Relaxed surfaces of WSTe (P63mc)

Miller indices refer to the conventional cell with roughly a = 3.4 Å, c = 13.7 Å. A slab's termination, or an adsorbate's site, needn't be the most stable one. Unless it was free, the lattice is the bulk crystal's, which may come from another functional.

A (0001) slab (2 S, 2 Te and 2 W atoms), relaxed in r2SCAN with the first 2 atoms held:
6
Lattice="3.3619 0 0 -1.6809 2.9115 0 0 0 24.9459" pbc="T T F"
Te 1.681 0.97 10.737
S 0 1.941 14.209
S 1.681 0.97 7.374
W 0 1.941 8.845
W 1.681 0.97 15.682
Te 0 1.941 17.572

A (11-20) slab (14 S, 14 Te and 14 W atoms), relaxed in r2SCAN:
42
Lattice="5.8229 0 0 0 13.678 0 0 0 26.5065" pbc="T T F"
S 4.158 2.786 6.782
Te 2.84 10.069 7.769
W 2.287 3.11 7.965
Te 0.862 5.244 8.575
Te 5.029 12.058 8.658
W 4.447 3.352 9.13
S 0.813 1.864 9.267
S 5.11 8.687 9.334
W 0.962 10.206 9.46
Te 3.787 5.509 10.496
W 3.867 10.405 10.648
Te 2.027 12.389 10.656
W 1.848 3.594 10.758
S 3.729 2.028 10.909
S 2.101 8.833 11.03
Te 0.882 5.604 12.299
Te 4.908 12.343 12.326
S 0.848 2.192 12.412
W 4.78 3.698 12.351
S 4.941 9.127 12.45
W 1.141 10.537 12.469
W 1.771 3.698 14.038
S 3.793 2.288 14.056
S 2.063 9.031 14.095
Te 3.826 5.504 14.18
W 3.955 10.537 14.156
Te 2.03 12.443 14.208
S 0.81 1.994 15.476
S 5.005 8.867 15.597
W 1.064 10.433 15.749
W 4.867 3.566 15.859
Te 0.885 5.55 15.851
Te 4.947 12.348 16.01
W 1.95 3.367 17.047
S 3.625 1.848 17.173
S 2.098 8.703 17.24
W 4.288 10.191 17.376
Te 3.705 5.219 17.848
Te 2.05 12.083 17.931
W 0.625 9.949 18.541
Te 0.072 3.23 18.737
S 4.576 9.625 19.724

A (10-13) slab (20 S, 20 Te and 20 W atoms), relaxed in r2SCAN with the first 22 atoms held:
60
Lattice="6.7237 0 0 1.6809 16.2289 0 0 0 27.0091" pbc="T T F"
W 1.681 6.037 11.433
W 5.043 6.037 11.433
Te 3.362 8.159 11.636
Te 6.724 8.159 11.636
W 1.681 13.891 11.842
W 5.043 13.891 11.842
S 3.362 12.13 11.869
S 6.724 12.13 11.869
S 1.681 3.754 12.278
S 5.043 3.754 12.278
Te 3.362 14.967 13.681
Te 6.724 14.967 13.681
W 3.362 4.47 13.887
W 6.724 4.47 13.887
Te 1.681 6.592 14.09
Te 5.043 6.592 14.09
S 1.681 10.563 14.323
S 5.043 10.563 14.323
W 3.362 12.324 14.296
W 6.724 12.324 14.296
S 3.362 2.187 14.731
S 6.724 2.187 14.731
Te 3.129 16.09 7.119
Te 6.957 16.088 7.119
Te 5.043 8.229 7.257
S 1.681 6.596 7.573
Te 1.681 9.587 8.98
W 3.312 7.37 9.051
W 6.773 7.37 9.051
S 5.043 13.385 9.449
S 1.681 13.306 9.466
W 3.289 15.032 9.464
W 6.797 15.032 9.465
S 3.373 5.178 9.9
S 6.713 5.178 9.9
Te 3.362 0.267 10.932
Te 6.725 0.325 10.966
Te 1.681 13.288 16.225
Te 5.043 13.311 16.221
W 1.681 2.79 16.36
W 5.043 2.808 16.395
S 3.37 8.879 16.42
S 6.715 8.878 16.42
S 5.043 0.419 16.634
Te 3.332 4.927 16.602
Te 6.754 4.927 16.602
W 1.68 10.635 16.732
W 5.043 10.652 16.716
S 1.681 0.421 17.059
W 3.649 1.129 18.398
W 6.436 1.128 18.398
W 3.698 8.811 18.677
W 6.388 8.81 18.677
Te 3.368 11.394 18.82
Te 6.717 11.393 18.822
Te 5.042 3.305 19.088
Te 1.681 2.874 19.183
S 1.681 7.956 19.521
S 5.042 7.318 19.826
S 6.724 16.161 19.84

A (10-13) slab (20 S, 20 Te and 20 W atoms), relaxed in r2SCAN with the first 22 atoms held:
60
Lattice="6.7237 0 0 1.6809 16.2289 0 0 0 27.0091" pbc="T T F"
W 1.681 6.037 11.433
W 5.043 6.037 11.433
Te 3.362 8.159 11.636
Te 6.724 8.159 11.636
W 1.681 13.891 11.842
W 5.043 13.891 11.842
S 3.362 12.13 11.869
S 6.724 12.13 11.869
S 1.681 3.754 12.278
S 5.043 3.754 12.278
Te 3.362 14.967 13.681
Te 6.724 14.967 13.681
W 3.362 4.47 13.887
W 6.724 4.47 13.887
Te 1.681 6.592 14.09
Te 5.043 6.592 14.09
S 1.681 10.563 14.323
S 5.043 10.563 14.323
W 3.362 12.324 14.296
W 6.724 12.324 14.296
S 3.362 2.187 14.731
S 6.724 2.187 14.731
Te 3.128 16.095 7.123
Te 6.956 16.094 7.124
Te 5.043 8.219 7.246
S 1.681 6.59 7.57
W 3.308 7.38 9.044
W 6.778 7.38 9.044
Te 1.681 9.596 8.953
S 5.043 13.389 9.447
S 1.681 13.306 9.465
W 3.286 15.035 9.467
W 6.799 15.035 9.469
S 3.372 5.186 9.897
S 6.713 5.186 9.897
Te 3.362 0.27 10.934
Te 6.724 0.327 10.972
Te 1.68 13.295 16.221
Te 5.043 13.317 16.216
W 1.681 2.786 16.361
W 5.043 2.806 16.393
S 3.364 8.883 16.432
S 6.722 8.882 16.431
S 5.043 0.421 16.629
Te 3.331 4.924 16.602
Te 6.755 4.924 16.602
W 1.68 10.644 16.737
W 5.043 10.658 16.717
S 1.681 0.417 17.048
W 3.647 1.111 18.398
W 6.438 1.111 18.398
W 3.683 8.838 18.682
W 6.403 8.837 18.682
Te 3.373 11.425 18.818
Te 6.712 11.425 18.82
Te 5.043 3.286 19.083
Te 1.681 2.861 19.179
S 5.042 7.232 19.651
S 1.681 8.127 19.728
S 6.724 16.14 19.837

A (11-28) slab (18 S, 18 Te and 18 W atoms), relaxed in r2SCAN with the first 24 atoms held:
54
Lattice="5.8229 0 0 0 19.1813 0 0 0 25.4911" pbc="T T F"
W 3.882 4.961 10.798
W 1.941 14.551 10.798
Te 4.852 7.492 10.929
Te 0.97 17.083 10.929
S 4.852 2.734 10.966
S 0.97 12.325 10.966
W 0.97 3.782 11.997
W 4.852 13.373 11.997
Te 1.941 6.314 12.128
Te 3.882 15.904 12.128
S 1.941 1.556 12.165
S 3.882 11.146 12.165
W 3.882 2.604 13.195
W 1.941 12.195 13.195
Te 4.852 5.135 13.326
Te 0.97 14.726 13.326
S 4.852 0.377 13.363
S 0.97 9.968 13.363
W 0.97 1.425 14.394
W 4.852 11.016 14.394
Te 1.941 3.957 14.525
Te 3.882 13.547 14.525
S 3.882 8.789 14.562
S 1.941 18.38 14.562
Te 5.668 7.979 7.258
Te 0.155 17.57 7.258
S 2.096 5.869 7.363
S 3.727 15.459 7.363
W 3.78 6.848 8.506
W 2.043 16.438 8.506
S 4.929 4.764 8.614
S 0.894 14.354 8.614
Te 2.03 8.697 9.328
Te 3.793 18.288 9.328
W 0.887 6.099 9.542
W 4.936 15.69 9.542
S 1.926 3.904 9.804
S 3.897 13.495 9.804
W 3.873 0.264 15.598
S 0.921 7.583 15.6
W 1.95 9.855 15.598
S 4.902 17.174 15.6
Te 4.856 2.756 15.751
Te 0.967 12.346 15.751
W 4.563 8.617 16.747
W 1.259 18.207 16.747
Te 1.937 1.549 17.045
Te 3.886 11.14 17.045
W 2.384 7.664 17.413
W 3.439 17.255 17.413
S 4.248 6.632 18.111
S 1.574 16.222 18.111
Te 4.852 0.093 18.344
Te 0.971 9.683 18.344
